Relaxed structures: amorphous SiO2/HfO2 with an oxide layer of 75% Tc and 25% Ti

Each slab has the added oxide between SiO2 below and HfO2 above. Learned potentials melted, quenched and relaxed it. DFT then relaxed only its middle, for up to 12 steps.

A slab (Hf24O121Si24Tc6Ti2), relaxed in r2SCAN:
177
Lattice="10.5 0 0 0 10.5 0 0 0 32" pbc="T T F"
O 1.109 0.936 5.445
O 3.78 10.468 5.366
O 6.567 9.819 5.625
O 9.047 0.356 5.656
O 8.426 7.992 5.783
Si 2.573 0.771 6.126
Si 8.095 9.594 6.157
Si 10.237 1.318 6.28
O 10.096 2.97 6.29
O 6.473 6.124 6.282
Si 5.128 10.182 6.29
O 3.135 2.263 6.464
O 8.878 5.301 6.529
Si 7.968 6.648 6.639
O 5.051 3.951 6.809
O 5.435 1.147 6.972
O 4.681 8.892 7.175
Si 4.541 2.48 7.26
Si 9.962 4.317 7.252
Si 5.628 5.337 7.433
O 0.673 5.413 7.532
O 2.347 10.496 7.561
O 10.433 0.871 7.835
O 8.275 9.634 7.77
O 4.578 6.407 8.04
O 2.32 7.533 7.95
O 7.896 7.128 8.208
Si 3.906 7.888 8.189
Si 0.96 6.769 8.426
O 10.276 7.886 8.413
O 6.603 4.826 8.631
Si 1.273 0.52 8.666
O 9.624 3.639 8.699
Si 8.754 8.41 8.722
O 4.354 2.448 8.867
O 1.745 2.059 9.052
O 4.083 8.518 9.66
Si 3.045 2.556 9.88
O 1.082 6.141 9.901
O 1.26 10.168 10.009
Si 6.868 4.533 10.227
O 8.638 8.877 10.247
Si 9.458 3.36 10.256
O 8.763 1.899 10.417
O 2.823 4.093 10.425
O 8.437 4.564 10.676
O 6.458 2.986 10.753
Si 2.105 5.485 10.95
O 6.228 5.834 10.973
O 3.085 1.404 11.074
O 3.202 6.616 11.249
Si 3.741 8.133 11.194
O 0.231 3.312 11.254
Si 2.052 0.148 11.377
Si 7.459 1.795 11.382
O 7.121 0.167 11.463
Si 8.068 9.324 11.694
O 2.842 9.31 11.839
O 5.08 8.058 12.06
Si 6.213 6.921 12.184
O 1.248 5.353 12.324
O 7.494 7.919 12.306
O 0.934 0.555 12.448
Si 0.579 3.934 12.727
O 4.605 3.549 12.791
O 9.25 9.725 12.773
O 7.89 2.183 12.897
O 1.866 3.21 13.449
O 5.893 5.983 13.47
O 9.746 3.958 13.637
Si 3.4 3.269 13.876
Si 5.417 4.519 13.914
Tc 10.436 10.479 14.007
O 10.251 1.645 14.472
O 6.705 3.771 14.522
O 1.318 9.73 14.538
Tc 8.376 2.918 14.623
O 3.581 1.795 14.656
O 4.076 4.399 14.9
O 9.484 9.918 15.438
O 7.956 1.518 15.515
O 1.348 5.883 15.518
O 8.733 3.877 15.9
O 5.73 6.837 15.954
O 9.296 6.494 16.286
O 7.016 9.296 16.43
Tc 3.493 1.628 16.459
Tc 0.254 5.859 16.79
O 2.465 0.388 16.889
Tc 5.867 8.115 17.012
O 5.052 1.373 17.117
O 2.911 3.052 17.099
O 4.364 8.823 17.2
O 0.025 4.275 17.333
Hf 8.693 10.404 17.291
O 9.543 1.474 18.06
O 0.827 6.865 18.125
O 6.783 3.228 18.232
O 9.524 9.125 18.428
O 6.891 0.463 18.552
O 6.443 7.542 18.55
Tc 6.127 1.958 19.069
Ti 10.178 2.716 19.283
O 1.395 3.295 19.267
O 3.405 5.473 19.302
O 4.436 2.338 19.45
O 8.983 4.005 19.616
Hf 10.457 7.859 19.705
O 8.695 6.803 19.855
Hf 3.002 3.739 20.166
O 1.882 8.188 20.428
Hf 6.88 7.552 20.6
O 6.73 2.063 20.695
Hf 3.529 6.862 20.692
O 4.916 8.424 20.731
O 10.286 2.058 21.007
O 5.635 5.989 20.993
O 0.381 6.006 21.097
Hf 9.085 5.191 21.159
O 10.078 9.11 21.335
O 2.329 2.434 21.747
O 2.976 5.054 21.738
O 7.178 9.176 21.78
O 7.932 6.609 22.179
O 7.845 4.028 22.361
Hf 1.551 9.026 22.422
O 3.216 10.012 22.362
Ti 0.816 2.157 22.518
O 2.799 7.359 22.642
Hf 5.005 9.281 22.587
Hf 6.892 2.216 22.833
Hf 6.344 5.536 22.835
Hf 1.448 5.793 22.821
Hf 8.862 9.578 22.84
O 8.372 0.906 22.916
O 0.365 3.981 23.136
O 0.413 0.267 23.198
O 5.625 0.601 23.217
O 5.497 3.77 23.29
O 5.495 7.411 23.311
O 0.286 7.509 23.32
O 1.595 2.193 24.896
O 6.848 2.194 24.902
O 1.598 5.69 24.895
O 6.847 5.695 24.903
O 1.597 9.191 24.896
O 6.85 9.191 24.901
O 4.322 2.196 25.098
O 9.568 2.195 25.09
O 4.32 5.697 25.097
O 9.57 5.697 25.089
O 4.32 9.198 25.098
O 9.572 9.195 25.09
Hf 0.185 0.446 25.378
Hf 5.436 0.446 25.39
Hf 0.184 3.946 25.376
Hf 5.436 3.948 25.387
Hf 0.186 7.446 25.377
Hf 5.434 7.448 25.389
Hf 2.849 2.195 26.483
Hf 8.102 2.193 26.484
Hf 2.848 5.693 26.483
Hf 8.103 5.696 26.484
Hf 2.847 9.194 26.484
Hf 8.104 9.192 26.484
O 1.556 0.445 26.851
O 3.996 0.446 26.913
O 6.81 0.444 26.859
O 9.251 0.444 26.906
O 1.555 3.946 26.851
O 3.997 3.946 26.91
O 6.809 3.948 26.859
O 9.249 3.946 26.903
O 1.554 7.445 26.851
O 3.994 7.446 26.912
O 9.251 7.444 26.907
O 6.808 7.45 26.858

A slab (Hf24O121Si24Tc6Ti2), relaxed in r2SCAN:
177
Lattice="10.5 0 0 0 10.5 0 0 0 32" pbc="T T F"
O 0.8 4.905 5.427
O 2.121 7.28 5.411
O 3.674 9.359 5.716
O 4.831 1.484 5.82
O 0.813 2.128 5.772
O 10.127 7.461 5.782
O 3.021 3.514 5.888
Si 0.868 6.426 5.995
O 6.137 9.443 6.051
Si 1.425 3.586 6.175
O 0.05 10.174 6.185
Si 4.831 10.38 6.294
Si 3.241 7.932 6.383
Si 4.372 2.923 6.576
O 5.405 4.219 6.561
O 4.287 6.705 6.567
Si 9.913 8.779 6.735
O 6.742 6.724 6.803
Si 0.687 0.964 6.922
Si 6.857 8.357 7.047
O 8.355 8.876 6.965
Si 5.452 5.758 7.174
O 1.055 6.288 7.613
O 2.126 0.716 7.665
O 1.073 3.748 7.751
O 2.691 8.242 7.9
O 4.603 10.493 7.887
O 10.264 1.556 8.146
O 4.023 2.496 8.119
O 0.096 8.623 8.198
Si 3.498 0.993 8.517
Si 1.317 7.613 8.503
O 6.269 8.581 8.533
O 5.309 5.519 8.781
Si 0.381 2.865 8.905
O 9.95 3.922 9.739
O 6.183 0.483 9.906
O 1.646 6.993 9.918
Si 5.974 9.344 9.921
O 3.705 1.044 10.128
O 1.378 2.327 10.094
Si 5.147 4.781 10.241
O 5.401 3.151 10.367
O 4.509 8.924 10.57
Si 5.19 1.552 10.661
O 3.597 5.098 10.654
O 7.19 8.762 10.794
Si 2.37 6.094 11.047
O 1.742 9.283 11.053
O 6.255 5.465 11.232
Si 10.217 4.426 11.288
O 10.403 0.593 11.404
Si 0.87 1.885 11.595
O 1.104 5.243 11.578
Si 3.238 8.795 11.598
O 8.921 5.293 11.68
O 9.59 8.674 11.905
Si 0.381 9.637 11.928
O 3.035 7.226 12.018
O 5.434 1.185 12.226
O 10.454 3.087 12.177
Si 7.981 8.701 12.18
Si 7.476 5.712 12.277
O 2.084 1.504 12.617
O 7.556 7.253 12.794
O 7.638 2.373 12.912
O 3.5 9.719 12.913
O 7.505 10.042 13.003
Si 6.782 0.985 13.138
O 0.94 9.806 13.449
Si 2.327 0.165 13.543
O 7.225 4.818 13.621
Tc 7.041 3.245 14.589
O 6.459 1.374 14.701
O 2.631 0.527 15.069
O 9.31 8.43 15.083
O 5.616 3.676 15.353
O 8.296 3.315 15.676
O 7.21 7.314 16.517
Tc 8.881 7.623 16.514
O 9.709 6.138 16.601
O 2.563 5.367 16.83
Hf 2.74 0.737 16.98
O 4.699 1.317 16.962
O 0.691 0.579 17.448
O 2.513 2.678 17.708
O 6.705 9.909 17.686
O 9.385 8.645 17.94
O 7.148 2.149 17.977
O 3.25 9.684 18.042
Tc 6.002 0.894 18.076
O 9.895 2.96 18.058
Tc 2.694 4.402 18.187
O 6.577 5.319 18.439
Tc 10.36 1.507 18.716
O 1.214 7.443 18.747
O 4.166 4.735 18.968
O 1.478 4.848 19.305
O 8.998 0.72 19.377
O 8.603 6.746 19.48
Hf 2.649 8.511 19.515
Ti 10.205 8.061 19.568
O 5.358 0.84 19.7
Tc 7.46 5.476 19.845
O 0.988 1.799 19.991
O 8.402 4.101 19.956
O 1.047 9.557 20.05
O 3.147 6.908 20.944
O 6.431 6.673 21.024
O 6.216 4.222 21.104
O 0.091 6.934 21.063
O 9.371 9.041 21.1
O 0.002 4.075 21.313
O 3.326 9.473 21.273
O 3.268 1.424 21.406
O 3.126 4.293 21.42
O 6.639 9.456 21.404
Hf 1.539 0.398 21.64
Hf 1.384 5.423 21.565
Hf 4.734 5.554 21.577
Ti 8.368 10.492 21.72
Hf 5.084 0.366 21.793
O 7.063 1.405 21.86
O 9.856 1.105 21.991
Hf 6.599 3.136 22.791
Hf 6.678 8.008 22.805
Hf 10.076 7.98 22.804
Hf 3.179 2.888 22.88
Hf 10.244 2.963 22.855
Hf 3.115 8.133 22.861
O 4.843 7.003 23.001
O 8.388 7.019 23.019
O 1.476 1.791 23.114
O 4.966 1.854 23.145
O 1.468 6.933 23.08
O 1.371 9.505 23.15
O 8.41 3.836 23.288
O 4.903 4.374 23.299
O 4.865 9.542 23.34
O 8.405 9.618 23.343
O 1.425 4.29 23.36
O 3.153 3.118 24.966
O 6.65 3.12 24.968
O 10.152 3.114 24.97
O 3.152 8.366 24.982
O 6.651 8.367 24.983
O 10.151 8.363 24.981
O 3.153 0.392 25.17
O 6.655 0.392 25.172
O 10.153 0.387 25.175
O 3.152 5.644 25.167
O 6.658 5.644 25.172
O 10.155 5.642 25.168
Hf 1.403 4.529 25.452
Hf 4.903 4.532 25.452
Hf 8.405 4.53 25.456
Hf 1.404 9.778 25.466
Hf 4.903 9.779 25.466
Hf 8.402 9.777 25.468
Hf 3.154 1.868 26.552
Hf 6.654 1.868 26.553
Hf 10.154 1.863 26.554
Hf 3.154 7.111 26.561
Hf 6.655 7.113 26.563
Hf 10.155 7.11 26.561
O 1.406 3.158 26.923
O 4.9 3.16 26.923
O 8.399 3.157 26.925
O 1.404 8.405 26.938
O 4.902 8.405 26.938
O 8.399 8.404 26.939
O 1.404 0.72 26.984
O 4.904 0.721 26.983
O 8.404 0.719 26.988
O 1.403 5.964 26.983
O 4.903 5.965 26.982
O 8.409 5.964 26.986

A slab (Hf24O121Si24Tc6Ti2), relaxed in r2SCAN:
177
Lattice="10.5 0 0 0 10.5 0 0 0 32" pbc="T T F"
O 8.537 1.519 5.485
O 7.627 9.33 5.521
O 7.318 6.586 5.587
O 9.685 7.836 5.717
O 0.241 3.421 5.828
O 8.149 4.062 5.76
O 1.026 5.926 5.991
Si 9.214 2.897 6.144
O 5.529 4.662 6.132
Si 7.677 0.293 6.216
Si 8.112 7.9 6.151
Si 7.079 5.138 6.322
O 2.837 4.144 6.379
O 6.146 0.677 6.649
Si 1.261 4.443 6.629
Si 0.442 7.311 6.57
O 1.574 8.473 6.836
Si 4.309 4.074 7.058
O 4.557 2.524 7.37
O 8.451 0.153 7.634
O 9.367 2.627 7.742
O 7.882 7.853 7.772
O 7.405 5.312 7.913
Si 5.653 1.527 7.969
O 10.353 6.924 8.021
O 3.285 7.091 8.133
O 0.984 4.418 8.249
Si 2.449 8.462 8.219
Si 8.473 1.536 8.502
O 4.376 4.827 8.492
O 7.002 2.208 8.572
O 3.362 9.729 8.567
Si 7.291 6.694 8.761
O 5.745 7.101 8.91
Si 4.351 6.326 9.068
O 5.195 0.706 9.26
Si 0.202 7.404 9.546
O 1.465 8.396 9.486
Si 0.782 4.508 9.873
Si 3.955 10.419 9.881
O 8.989 1.046 9.97
O 7.939 6.446 10.17
O 0.559 6.048 10.323
O 9.947 3.739 10.413
O 9.678 8.252 10.445
O 3.823 6.412 10.568
O 2.998 0.973 10.675
O 2.035 4.05 10.806
O 4.413 9.29 10.955
Si 8.673 0.785 11.535
O 7.081 0.581 11.74
Si 7.536 6.152 11.705
O 7.765 4.545 11.834
Si 9.185 3.734 11.86
Si 4.424 6.252 12.052
O 6.011 6.442 12.058
Si 9.574 8.35 12.066
Si 3.232 1.211 12.278
O 9.052 2.174 12.315
O 9.332 9.967 12.25
Si 2.578 4.09 12.358
O 4.093 4.713 12.437
O 4.808 1.541 12.54
O 8.389 7.274 12.526
Si 4.148 9.102 12.561
O 2.453 2.518 12.811
O 3.845 7.546 12.895
O 0.309 7.744 12.911
O 2.988 10.213 12.934
Si 6.049 0.614 12.959
O 9.938 4.599 12.975
O 5.517 9.619 13.306
O 1.878 5.148 13.363
Ti 0.321 6.014 13.688
O 6.77 1.325 14.267
O 1.337 0.375 15.148
O 3.678 3.691 15.387
O 10.373 5.965 15.401
O 4.011 0.131 15.638
O 8.431 3.412 15.616
Tc 7.78 1.802 15.698
O 9.05 0.738 15.851
Tc 2.473 10.242 16.195
O 2.308 8.484 16.317
O 7.538 7.101 16.716
Tc 3.74 4.339 16.941
Hf 9.905 4.582 16.863
O 2.744 5.788 16.959
O 6.846 1.678 17.071
O 0.646 3.163 17.059
O 5.352 4.723 17.245
O 2.288 0.494 17.759
O 7.979 9.585 17.885
O 3.228 3.066 18.048
Hf 1.584 7.375 17.976
O 0.208 8.827 18.133
O 0.332 5.782 18.227
Tc 7.467 7.966 18.167
O 8.76 4.321 18.453
Hf 1.355 2.217 18.72
O 10.176 1.109 18.875
O 5.874 7.924 18.861
O 8.683 7.267 19.189
O 3.012 7.831 19.162
Ti 9.748 9.953 19.203
O 3.667 5.098 19.603
Hf 9.847 4.907 19.969
O 0.895 3.609 20.118
O 2.181 1.456 20.449
Hf 4.436 7.967 20.552
O 8.287 9.485 20.6
O 5.471 9.829 20.603
O 5.573 6.034 20.702
O 0.493 6.516 20.678
O 0.281 9.462 20.691
O 4.474 2.962 20.825
O 6.825 2.787 21.104
Tc 4.229 4.666 21.133
O 8.518 5.952 21.176
Hf 4.072 0.776 21.303
Hf 9.454 7.877 21.294
O 9.402 2.937 21.398
O 3.157 9.396 21.444
O 3.353 6.598 21.711
Hf 1.297 2.622 22.116
O 2.745 4.27 22.161
Hf 6.842 9.73 22.184
Tc 7.934 2.743 22.342
Hf 1.548 6.094 22.344
Hf 6.885 6.206 22.347
Hf 1.439 9.942 22.31
O 5.601 7.997 22.523
O 5.446 0.754 22.726
O 0.21 1.01 22.724
O 0.371 4.478 22.745
O 5.331 4.74 22.693
O 8.068 7.994 22.689
O 8.04 1.026 22.767
O 2.74 1.117 22.76
O 0.479 7.985 22.768
O 7.907 4.377 23.035
O 1.422 2.72 24.404
O 6.669 2.725 24.383
O 1.42 6.225 24.407
O 6.668 6.229 24.386
O 1.422 9.727 24.405
O 6.667 9.736 24.382
O 4.14 2.727 24.587
O 9.394 2.722 24.591
O 4.138 6.229 24.583
O 9.395 6.226 24.594
O 4.138 9.728 24.585
O 9.394 9.725 24.589
Hf 0.012 0.974 24.886
Hf 5.257 0.978 24.866
Hf 0.009 4.473 24.889
Hf 5.256 4.478 24.867
Hf 0.01 7.976 24.888
Hf 5.255 7.98 24.864
Hf 2.676 2.724 25.986
Hf 7.917 2.723 25.972
Hf 2.677 6.226 25.986
Hf 7.918 6.226 25.973
Hf 2.677 9.726 25.987
Hf 7.918 9.727 25.971
O 6.625 0.982 26.343
O 6.624 4.48 26.34
O 6.625 7.985 26.336
O 1.381 0.978 26.363
O 3.826 0.975 26.403
O 9.067 0.973 26.405
O 1.38 4.475 26.363
O 3.824 4.478 26.401
O 9.064 4.473 26.404
O 1.381 7.977 26.363
O 3.825 7.976 26.402
O 9.065 7.977 26.406

A slab (Hf24O121Si24Tc6Ti2), relaxed in r2SCAN:
177
Lattice="10.5 0 0 0 10.5 0 0 0 32" pbc="T T F"
O 0.289 7.352 5.475
O 8.168 8.371 5.474
O 7.539 0.433 5.634
O 5.524 9.154 5.605
O 8.546 5.795 5.683
O 2.95 8.216 5.68
O 7.878 3.098 6.009
Si 9.219 7.242 6.008
Si 7.068 9.426 6.075
O 3.415 0.221 6.336
Si 4.06 9.236 6.335
O 9.895 1.526 6.402
O 10.325 4.081 6.38
Si 1.636 7.568 6.402
Si 8.265 1.59 6.511
O 1.94 2.366 6.529
Si 8.732 4.411 6.502
Si 0.412 2.685 6.945
O 2.099 6.208 7.175
Si 2.875 1.327 7.38
O 9.375 7.399 7.626
O 1.203 8.597 7.592
O 7.112 9.356 7.707
O 4.313 8.902 7.886
O 4.19 2.051 8.026
O 8.316 4.594 8.046
O 7.849 1.303 8.09
O 9.588 9.929 8.339
Si 10.303 8.498 8.389
O 1.874 0.763 8.57
O 0.317 2.795 8.574
O 5.764 4.244 8.575
O 3.12 4.274 8.6
Si 2.657 5.803 8.649
Si 8.041 10.284 8.675
Si 4.426 3.384 8.928
O 3.954 6.67 9.105
Si 7.229 4.546 9.215
Si 4.186 8.239 9.337
Si 0.923 1.678 9.564
O 1.516 5.978 9.774
O 10.466 8.111 9.929
O 7.452 5.963 10.008
O 2.894 8.874 10.077
O 7.728 10.01 10.218
O 7.513 3.373 10.296
O 5.395 8.37 10.408
O 10.188 1.099 10.47
O 4.499 3.046 10.506
O 1.933 2.219 10.71
Si 0.632 6.89 10.761
O 9.934 5.961 11.305
Si 8.318 6.197 11.376
Si 2.532 8.889 11.655
Si 7.933 9.389 11.71
O 8.216 7.781 11.755
Si 7.526 3.398 11.918
O 1.527 7.629 11.911
Si 5.375 8.404 12.05
O 1.954 10.337 11.98
Si 9.765 1.231 12.057
Si 2.047 1.442 12.137
Si 4.538 3.066 12.119
O 7.817 4.961 12.339
O 8.69 2.389 12.38
O 9.085 10.286 12.432
O 6.112 2.829 12.502
O 3.876 8.768 12.545
O 6.49 9.517 12.462
O 3.479 1.947 12.72
O 5.692 6.992 12.749
O 4.116 4.473 12.798
O 0.61 1.67 12.897
Ti 5.042 5.673 13.842
O 0.679 8.871 14.583
O 6.411 4.939 14.678
O 4.369 6.065 15.52
O 0.889 3.61 15.56
O 1.583 6.202 15.645
Tc 0.514 9.093 16.23
O 4.507 10.461 16.154
O 10.233 0.053 16.485
Tc 1.248 4.867 16.59
Hf 5.909 5.421 16.56
O 7.783 4.087 16.671
O 10.085 7.815 16.964
O 2.093 9.111 17.054
O 6.625 7.001 17.318
O 2.64 4.345 17.551
O 10.277 5.171 17.566
Tc 5.059 0.292 17.687
O 5.161 2.005 17.897
O 9.847 2.62 17.906
O 6.503 9.899 17.993
Tc 8.538 3.634 18.143
O 5.24 4.635 18.384
O 1.773 6.598 18.533
O 7.371 2.649 18.913
O 4.301 7.391 18.917
O 3.963 10.206 18.911
Hf 10.082 6.943 19.017
Hf 2.412 8.52 19.047
O 1.472 0.337 19.052
Hf 3.447 5.598 19.13
Hf 6.54 7.881 19.116
O 8.445 7.976 19.147
O 8.481 5.094 19.214
Ti 5.393 3.216 19.729
O 0.583 8.433 19.776
O 1.256 2.957 19.893
Tc 1.347 1.355 20.403
O 3.83 3.937 20.432
O 5.421 1.595 20.68
O 6.112 9.153 20.736
O 6.712 6.618 20.831
O 9.235 3.241 20.902
O 3.009 9.013 20.925
O 2.9 6.231 20.992
O 9.799 6.329 21.026
O 6.509 3.857 21.053
O 10.412 0.951 21.336
Hf 8.092 5.175 21.34
O 2.766 1.176 21.369
Hf 4.566 10.236 21.37
Hf 3.156 4.71 22.413
Tc 9.492 2.54 22.487
Hf 2.851 7.681 22.536
Hf 6.561 7.865 22.494
O 8.292 8.811 22.549
Hf 6.065 2.422 22.605
Hf 9.91 7.697 22.579
O 0.64 2.987 22.719
O 1.099 8.628 22.787
O 4.678 8.697 22.805
O 8.363 1.191 22.889
O 5.015 0.762 23.035
O 4.58 3.464 23.027
O 4.426 6.085 23.021
O 8.096 6.289 23.02
O 8.265 3.738 23.06
O 1.514 5.912 23.059
O 2.949 2.088 24.666
O 6.445 2.085 24.665
O 9.948 2.083 24.665
O 2.941 7.337 24.66
O 6.448 7.334 24.662
O 9.95 7.334 24.663
O 2.946 4.81 24.856
O 6.448 4.809 24.856
O 9.948 4.805 24.852
O 2.948 10.062 24.857
O 6.447 10.058 24.854
O 9.948 10.058 24.854
Hf 1.198 0.678 25.148
Hf 4.698 0.679 25.149
Hf 8.198 0.676 25.147
Hf 1.196 5.928 25.145
Hf 4.697 5.926 25.144
Hf 8.199 5.925 25.145
Hf 2.947 3.343 26.249
Hf 6.447 3.341 26.248
Hf 9.948 3.341 26.247
Hf 2.946 8.591 26.245
Hf 6.447 8.591 26.244
Hf 9.948 8.59 26.245
O 8.197 2.05 26.616
O 1.198 2.05 26.62
O 4.698 2.051 26.621
O 1.197 7.299 26.618
O 4.693 7.301 26.612
O 8.199 7.299 26.615
O 1.195 4.492 26.674
O 4.697 4.493 26.674
O 8.199 4.492 26.675
O 1.196 9.742 26.674
O 4.698 9.741 26.674
O 8.197 9.74 26.674

A slab (Hf24O121Si24Tc6Ti2), relaxed in r2SCAN:
177
Lattice="10.5 0 0 0 10.5 0 0 0 32" pbc="T T F"
O 8.62 4.161 5.456
O 5.714 4.137 5.648
O 0.747 5.16 5.614
O 2.702 7.331 5.741
O 5.277 7.773 5.928
O 3.892 2.138 6.076
Si 7.195 4.681 6.126
O 7.341 6.293 6.065
Si 10.064 4.243 6.276
Si 2.022 5.938 6.331
O 3.81 9.864 6.253
O 3.202 4.806 6.364
Si 4.367 3.67 6.499
Si 3.845 8.242 6.496
O 0.061 2.708 6.625
O 7.486 8.92 6.714
Si 6.628 7.547 6.782
O 9.301 0.423 6.894
Si 3.911 0.792 7.034
Si 8.727 9.537 7.545
O 9.757 8.275 7.627
Si 9.943 1.676 7.749
O 7.202 4.192 7.664
O 9.688 4.899 7.727
O 1.394 6.51 7.713
O 2.667 0.768 8.045
O 5.21 1.019 8.03
O 4.679 3.568 8.088
O 3.847 7.892 8.1
O 6.277 7.185 8.349
Si 0.535 7.675 8.434
Si 8.517 4.153 8.584
O 8.979 2.593 8.701
O 1.433 8.998 8.678
O 0.371 0.977 8.88
Si 5.148 2.332 9.017
O 8.257 10.079 8.996
Si 1.675 0.043 9.082
Si 4.896 7.31 9.206
O 6.68 1.986 9.645
O 4.41 5.883 9.865
O -0.001 7.174 9.857
Si 7.763 0.796 10.044
O 8.165 4.692 10.047
O 4.085 2.441 10.203
O 4.876 8.329 10.442
O 2.183 0.07 10.6
O 9.182 1.36 10.778
O 2.01 5.91 10.918
Si 0.582 6.563 11.237
O 4.813 0.193 11.35
Si 3.559 5.652 11.259
O 7.226 0.202 11.461
Si 8.468 5.118 11.579
O 10.044 5.419 11.658
Si 3.254 0.127 11.799
Si 4.121 2.695 11.817
O 3.71 4.222 11.98
O 7.484 6.316 12.023
Si 4.591 8.205 12.059
Si 5.986 0.784 12.316
O 5.638 2.388 12.337
O 4.077 6.711 12.348
O 0.687 7.682 12.391
Tc 9.829 1.228 12.466
O 3.095 1.598 12.501
O 0.453 2.454 12.551
O 8.685 8.525 12.602
O 3.361 9.192 12.559
O 8.292 3.896 12.672
O 6.019 8.396 12.755
O 0.201 10.167 12.781
Si 7.404 7.604 13.058
Si 10.18 8.624 13.251
O 8.615 1.355 13.608
O 5.996 0.322 13.851
O 9.637 5.75 14.34
Tc 8.897 4.233 14.437
O 7.497 7.25 14.604
O 10.159 8.453 14.816
O 10.047 3.154 14.989
O 7.607 4.257 15.497
Tc 5.456 10.407 15.602
O 5.079 8.768 15.655
Ti 8.895 7.485 15.893
O 4.107 0.81 16.03
O 10.113 0.649 16.152
O 3.843 3.938 16.257
O 6.713 0.246 16.648
O 9.56 6.196 16.881
O 1.394 2.567 17.073
O 2.07 6.102 17.411
O 8.173 8.154 17.398
Tc 10.476 1.704 17.464
O 9.183 2.903 17.687
O 6.155 3.206 17.666
Tc 4.454 3.671 17.796
O 2.725 8.716 17.903
O 3.646 2.408 18.545
Tc 1.964 7.344 18.536
Ti 8.848 6.867 18.568
O 4.322 5.104 18.768
O 7.722 5.488 18.832
O 0.255 7.665 18.757
O 0.229 0.751 18.9
Hf 7.662 3.298 19.12
O 7.962 1.454 19.535
O 2.662 6.824 20.084
O 8.826 7.16 20.432
O 6.108 4.043 20.592
O 8.871 4.028 20.597
O 2.327 1.402 20.804
O 5.61 1.457 20.837
O 2.572 4.18 20.787
O 5.806 6.661 20.811
O 2.265 9.386 20.767
O 5.711 9.471 20.814
Hf 0.656 0.16 20.938
O 9.253 9.818 20.875
Hf 7.354 0.275 21.043
Hf 4.114 5.434 20.979
Hf 7.517 5.674 21.108
Hf 3.993 0.339 21.287
O 0.226 1.811 21.988
Hf 2.155 2.944 22.198
O 0.457 7.16 22.227
Hf 5.8 2.88 22.318
O 3.866 6.994 22.349
Hf 2.161 8.098 22.342
Hf 5.74 8.113 22.306
Hf 9.266 8.248 22.255
O 7.661 1.811 22.352
Hf 9.306 3.151 22.359
O 7.574 7.065 22.606
O 3.969 1.831 22.657
O 4.307 4.375 22.709
O 0.52 4.195 22.828
O 7.517 4.374 22.795
O 4.026 9.541 22.818
O 7.457 9.565 22.777
O 0.582 9.651 22.773
O 2.28 3.158 24.431
O 5.779 3.163 24.429
O 9.287 3.158 24.431
O 2.284 8.407 24.439
O 5.782 8.411 24.436
O 9.291 8.406 24.44
O 2.279 0.435 24.634
O 5.781 0.437 24.628
O 9.284 0.433 24.633
O 2.282 5.685 24.632
O 5.783 5.689 24.624
O 9.284 5.686 24.628
Hf 0.533 4.573 24.917
Hf 4.033 4.575 24.912
Hf 7.532 4.576 24.912
Hf 0.533 9.821 24.925
Hf 4.03 9.823 24.921
Hf 7.531 9.824 24.921
Hf 2.28 1.912 26.019
Hf 5.78 1.913 26.013
Hf 9.281 1.91 26.017
Hf 2.283 7.158 26.023
Hf 5.784 7.159 26.018
Hf 9.286 7.157 26.022
O 0.53 0.764 26.447
O 4.031 0.767 26.443
O 7.529 0.766 26.441
O 0.531 3.206 26.392
O 4.03 3.208 26.387
O 7.529 3.206 26.383
O 0.532 6.011 26.445
O 4.036 6.012 26.44
O 7.533 6.013 26.439
O 0.536 8.453 26.401
O 4.031 8.455 26.395
O 7.534 8.455 26.392
